Relaxed crystal structures

Ag2Re4O13 (P2/m), relaxed in PBEsol:
{"group": "P2/m", "cell": {"a": 3.759, "b": 3.771, "c": 17.788, "beta": 91.74}, "sites": [["Ag", "1a", 0, 0, 0], ["Ag", "1f", 0, 0.5, 0.5], ["Re", "2m", 0.4633, 0, 0.1767], ["Re", "2m", 0.4824, 0, 0.3885], ["O", "1g", 0.5, 0, 0.5], ["O", "2m", 0.0165, 0, 0.6087], ["O", "2m", 0.0396, 0, 0.8206], ["O", "2m", 0.4444, 0, 0.0747], ["O", "2m", 0.472, 0, 0.2855], ["O", "2n", 0.4623, 0.5, 0.1801], ["O", "2n", 0.4829, 0.5, 0.391]]}

Ag3W3O10 (P2/m), relaxed in PBEsol:
{"group": "P2/m", "cell": {"a": 3.846, "b": 3.848, "c": 14.566, "beta": 93.85}, "sites": [["Ag", "1a", 0, 0, 0], ["Ag", "2n", 0.0265, 0.5, 0.6397], ["W", "1g", 0.5, 0, 0.5], ["W", "2m", 0.4474, 0, 0.2232], ["O", "1c", 0, 0, 0.5], ["O", "1h", 0.5, 0.5, 0.5], ["O", "2m", 0.0562, 0, 0.7664], ["O", "2m", 0.4, 0, 0.101], ["O", "2m", 0.4668, 0, 0.3692], ["O", "2n", 0.4502, 0.5, 0.2373]]}
